Relaxed structures: Cmmm Nb5B6(010) on P63/mmc Ru(0001)

3 cells of Nb5B6(010) on 5 of Ru(0001), with [10-1] along [1-100]; the film is strained by +3.6% and −2.4% in the plane and +0.0% along its normal. The learned potential PET-MAD placed the film on the substrate, for up to three pairs of terminations. DFT then relaxed up to 6 Å on each side of the interface, with the rest of the substrate held and the rest of the film rigid, and the same atoms of each slab alone.

The interface (36 B, 30 Nb and 30 Ru atoms), relaxed in r2SCAN+rVV10:
96
Lattice="0 4.6751 0 -6.7479 -2.3375 0 0 0 48" pbc="T T F"
Ru -6.747 -0.78 7.186
Ru -4.048 -0.78 7.186
Ru -5.397 1.557 7.186
Ru -2.698 1.557 7.186
Ru -1.349 3.895 7.186
Ru -5.398 -1.558 9.238
Ru -4.049 0.779 9.238
Ru -1.349 0.779 9.238
Ru -2.699 3.117 9.238
Ru 0 3.117 9.238
Ru -4.049 -0.78 11.389
Ru -5.399 1.557 11.389
Ru -2.7 1.557 11.389
Ru -0.001 1.557 11.389
Ru -1.35 3.895 11.389
Ru -5.386 -1.576 13.546
Ru -6.726 0.779 13.513
Ru -4.068 0.762 13.541
Ru -1.351 0.796 13.524
Ru -2.73 3.114 13.517
Ru -1.352 3.88 15.53
Ru -6.691 -0.78 15.627
Ru -2.755 1.555 15.627
Ru -4.076 -0.768 15.727
Ru -5.372 1.572 15.73
Ru -1.352 0.743 17.531
Ru -2.631 3.093 17.683
Ru -0.078 3.086 17.675
Ru -5.564 -1.542 18.129
Ru -3.902 0.786 18.084
Nb -5.817 0.917 19.998
Nb -1.346 0.971 19.974
Nb -3.609 3.254 20.003
B -5.845 -1.424 20.778
B -3.584 0.914 20.789
B -1.34 3.271 20.854
B -2.46 -0.248 21.777
B -4.716 2.084 21.788
B -0.213 2.098 21.793
Nb -4.712 -0.251 22.547
Nb -0.215 4.434 22.547
Nb -2.464 2.092 22.553
Nb -2.464 -0.246 24.39
Nb -4.711 2.091 24.388
Nb -0.214 2.093 24.388
B -4.713 -0.247 25.119
B -2.463 2.09 25.119
B -0.214 4.428 25.119
B -5.837 0.923 26.086
B -1.338 0.923 26.086
B -3.587 3.261 26.086
Nb -5.836 -1.414 26.983
Nb -3.587 0.924 26.983
Nb -1.338 3.261 26.983
B -5.837 0.924 27.882
B -1.339 0.924 27.882
B -3.588 3.261 27.882
B -4.713 -0.245 28.848
B -2.464 2.092 28.848
B -0.214 4.43 28.848
Nb -2.464 -0.245 29.585
Nb -4.713 2.092 29.585
Nb -0.215 2.092 29.585
Nb -4.714 -0.245 31.405
Nb -2.465 2.092 31.405
Nb -0.215 4.43 31.405
B -2.464 -0.246 32.147
B -4.713 2.091 32.147
B -0.215 2.091 32.147
B -5.838 -1.414 33.197
B -3.589 0.924 33.197
B -1.339 3.261 33.197
Nb -5.838 0.923 33.937
Nb -1.339 0.923 33.937
Nb -3.588 3.26 33.937
Nb -5.838 -1.415 35.758
Nb -3.589 0.923 35.758
Nb -1.34 3.26 35.758
B -5.838 0.922 36.493
B -1.34 0.922 36.493
B -3.589 3.26 36.493
B -4.715 -0.245 37.45
B -2.466 2.093 37.45
B -0.217 4.43 37.45
Nb -2.464 -0.245 38.347
Nb -4.714 2.092 38.347
Nb -0.215 2.092 38.347
B -4.715 -0.245 39.241
B -2.466 2.092 39.241
B -0.217 4.43 39.241
B -5.84 0.921 40.195
B -1.341 0.921 40.195
B -3.59 3.258 40.195
Nb -5.838 -1.415 40.888
Nb -3.589 0.923 40.888
Nb -1.34 3.26 40.888

The strained slab of Cmmm Nb5B6(010) alone (36 B and 30 Nb atoms), relaxed in r2SCAN+rVV10:
66
Lattice="0 4.6751 0 -6.7479 -2.3375 0 0 0 34.56" pbc="T T F"
Nb -5.838 0.895 6.858
Nb -1.341 0.895 6.858
Nb -3.588 3.232 6.858
B -5.838 -1.443 7.577
B -3.589 0.894 7.578
B -1.34 3.232 7.577
B -2.464 -0.275 8.567
B -4.713 2.063 8.567
B -0.215 2.063 8.566
Nb -4.714 -0.274 9.33
Nb -2.464 2.063 9.33
Nb -0.215 4.4 9.33
Nb -2.464 -0.274 11.182
Nb -4.713 2.063 11.182
Nb -0.215 2.063 11.182
B -4.714 -0.275 11.906
B -2.465 2.062 11.906
B -0.215 4.4 11.906
B -5.838 0.895 12.873
B -1.339 0.896 12.873
B -3.588 3.233 12.873
Nb -5.837 -1.442 13.77
Nb -3.588 0.896 13.77
Nb -1.339 3.233 13.77
B -5.838 0.896 14.669
B -1.34 0.896 14.669
B -3.589 3.234 14.669
B -4.714 -0.273 15.635
B -2.465 2.064 15.635
B -0.216 4.402 15.635
Nb -2.465 -0.273 16.372
Nb -4.715 2.064 16.372
Nb -0.216 2.064 16.372
Nb -4.715 -0.273 18.192
Nb -2.466 2.064 18.192
Nb -0.217 4.402 18.192
B -2.465 -0.274 18.934
B -4.715 2.063 18.934
B -0.216 2.063 18.934
B -5.839 -1.442 19.984
B -3.59 0.896 19.984
B -1.341 3.233 19.984
Nb -5.839 0.895 20.724
Nb -1.34 0.895 20.724
Nb -3.59 3.232 20.724
Nb -5.839 -1.443 22.545
Nb -3.59 0.895 22.545
Nb -1.341 3.232 22.545
B -5.84 0.895 23.28
B -1.341 0.895 23.28
B -3.59 3.232 23.28
B -4.716 -0.273 24.237
B -2.467 2.065 24.237
B -0.218 4.402 24.237
Nb -2.466 -0.273 25.134
Nb -4.715 2.064 25.134
Nb -0.216 2.064 25.134
B -4.716 -0.273 26.028
B -2.467 2.064 26.028
B -0.218 4.402 26.028
B -5.841 0.893 26.982
B -1.342 0.893 26.982
B -3.591 3.23 26.982
Nb -5.84 -1.443 27.675
Nb -3.59 0.895 27.675
Nb -1.341 3.232 27.675

The interface (36 B, 30 Nb and 30 Ru atoms), relaxed in r2SCAN+rVV10:
96
Lattice="0 4.6751 0 -6.7479 -2.3375 0 0 0 48" pbc="T T F"
Ru -6.747 -0.78 7.19
Ru -4.048 -0.78 7.19
Ru -5.397 1.557 7.19
Ru -2.698 1.557 7.19
Ru -1.349 3.895 7.19
Ru -5.398 -1.558 9.242
Ru -4.049 0.779 9.242
Ru -1.349 0.779 9.242
Ru -2.699 3.117 9.242
Ru 0 3.117 9.242
Ru -4.049 -0.78 11.394
Ru -5.399 1.557 11.394
Ru -2.7 1.557 11.394
Ru -0.001 1.557 11.394
Ru -1.35 3.895 11.394
Ru -5.387 -1.577 13.547
Ru -6.726 0.777 13.52
Ru -4.07 0.761 13.544
Ru -1.353 0.794 13.53
Ru -2.729 3.114 13.521
Ru -1.354 3.876 15.535
Ru -6.694 -0.782 15.633
Ru -2.76 1.553 15.631
Ru -4.079 -0.766 15.73
Ru -5.378 1.569 15.739
Ru -1.356 0.743 17.534
Ru -2.64 3.086 17.685
Ru -0.087 3.081 17.688
Ru -5.562 -1.561 18.106
Ru -3.907 0.785 18.081
Nb -5.833 0.907 20.005
Nb -1.354 0.945 19.981
Nb -3.617 3.227 20.006
B -5.854 -1.44 20.775
B -3.595 0.892 20.778
B -1.35 3.25 20.839
B -2.474 -0.263 21.701
B -4.728 2.067 21.717
B -0.225 2.079 21.714
Nb -4.724 -0.265 22.626
Nb -2.479 2.076 22.628
Nb -0.223 4.414 22.625
B -2.479 -0.26 23.521
B -4.726 2.072 23.523
B -0.224 2.07 23.523
B -5.85 -1.433 24.486
B -3.601 0.904 24.485
B -1.352 3.243 24.482
Nb -5.85 0.904 25.222
Nb -1.352 0.904 25.222
Nb -3.601 3.242 25.222
Nb -5.851 -1.433 27.042
Nb -3.602 0.904 27.042
Nb -1.352 3.242 27.042
B -5.85 0.903 27.785
B -1.352 0.903 27.785
B -3.601 3.241 27.785
B -4.726 -0.264 28.834
B -2.476 2.073 28.834
B -0.227 4.411 28.834
Nb -2.476 -0.265 29.575
Nb -4.725 2.072 29.575
Nb -0.227 2.072 29.575
Nb -4.726 -0.265 31.395
Nb -2.476 2.072 31.395
Nb -0.227 4.41 31.395
B -2.476 -0.266 32.133
B -4.725 2.071 32.133
B -0.226 2.071 32.133
B -5.849 -1.433 33.1
B -3.599 0.904 33.1
B -1.35 3.242 33.1
Nb -5.848 0.905 33.997
Nb -1.35 0.905 33.997
Nb -3.599 3.242 33.997
B -5.849 -1.433 34.896
B -3.6 0.905 34.896
B -1.351 3.242 34.896
B -2.476 -0.264 35.862
B -4.725 2.073 35.862
B -0.227 2.073 35.862
Nb -4.725 -0.263 36.591
Nb -2.476 2.074 36.591
Nb -0.227 4.412 36.591
Nb -2.475 -0.266 38.409
Nb -4.724 2.071 38.409
Nb -0.226 2.071 38.409
B -4.725 -0.266 39.15
B -2.476 2.072 39.15
B -0.227 4.409 39.15
B -5.85 0.901 40.159
B -1.351 0.901 40.159
B -3.6 3.239 40.159
Nb -5.848 -1.433 40.882
Nb -3.599 0.905 40.882
Nb -1.35 3.242 40.882

The strained slab of Cmmm Nb5B6(010) alone (36 B and 30 Nb atoms), relaxed in r2SCAN+rVV10:
66
Lattice="0 4.6751 0 -6.7479 -2.3375 0 0 0 34.56" pbc="T T F"
Nb -5.857 0.861 6.867
Nb -1.359 0.862 6.867
Nb -3.608 3.199 6.867
B -5.857 -1.476 7.564
B -3.608 0.861 7.564
B -1.359 3.199 7.564
B -2.483 -0.307 8.485
B -4.733 2.03 8.485
B -0.234 2.03 8.485
Nb -4.733 -0.307 9.418
Nb -2.484 2.03 9.418
Nb -0.234 4.368 9.418
B -2.483 -0.307 10.31
B -4.733 2.03 10.31
B -0.234 2.03 10.31
B -5.857 -1.476 11.276
B -3.608 0.861 11.276
B -1.359 3.199 11.276
Nb -5.857 0.861 12.015
Nb -1.359 0.861 12.015
Nb -3.608 3.199 12.015
Nb -5.858 -1.476 13.835
Nb -3.608 0.861 13.835
Nb -1.359 3.199 13.835
B -5.857 0.861 14.577
B -1.359 0.861 14.577
B -3.608 3.198 14.577
B -4.732 -0.307 15.627
B -2.483 2.03 15.627
B -0.234 4.368 15.627
Nb -2.483 -0.308 16.368
Nb -4.732 2.03 16.368
Nb -0.234 2.03 16.368
Nb -4.733 -0.308 18.188
Nb -2.483 2.03 18.188
Nb -0.234 4.367 18.188
B -2.483 -0.309 18.926
B -4.732 2.028 18.926
B -0.233 2.028 18.926
B -5.856 -1.476 19.893
B -3.606 0.861 19.893
B -1.357 3.199 19.893
Nb -5.855 0.862 20.79
Nb -1.357 0.862 20.79
Nb -3.606 3.199 20.79
B -5.856 -1.476 21.689
B -3.607 0.862 21.689
B -1.358 3.199 21.689
B -2.483 -0.307 22.655
B -4.732 2.03 22.655
B -0.234 2.03 22.655
Nb -4.732 -0.306 23.384
Nb -2.483 2.031 23.384
Nb -0.234 4.369 23.384
Nb -2.482 -0.309 25.202
Nb -4.731 2.029 25.202
Nb -0.232 2.029 25.202
B -4.732 -0.309 25.943
B -2.483 2.029 25.943
B -0.234 4.367 25.943
B -5.857 0.858 26.952
B -1.358 0.858 26.952
B -3.607 3.196 26.952
Nb -5.856 -1.476 27.675
Nb -3.606 0.862 27.675
Nb -1.357 3.199 27.675
